Relaxed structures from a DFT study of VBr3 (R-3)

They can include metastable forms and reference structures, such as a clean host or a free molecule. Learned potentials proposed many of the starting structures, and made any amorphous part.

A crystal (VBr3, net moment 4 μB), relaxed in rev-vdW-DF2:
{"group": "R-3", "cell": {"a": 6.361, "c": 18.372}, "sites": [["Br", "18f", 0.0002, 0.3495, 0.4208], ["V", "6c", 0, 0, 0.1667]]}
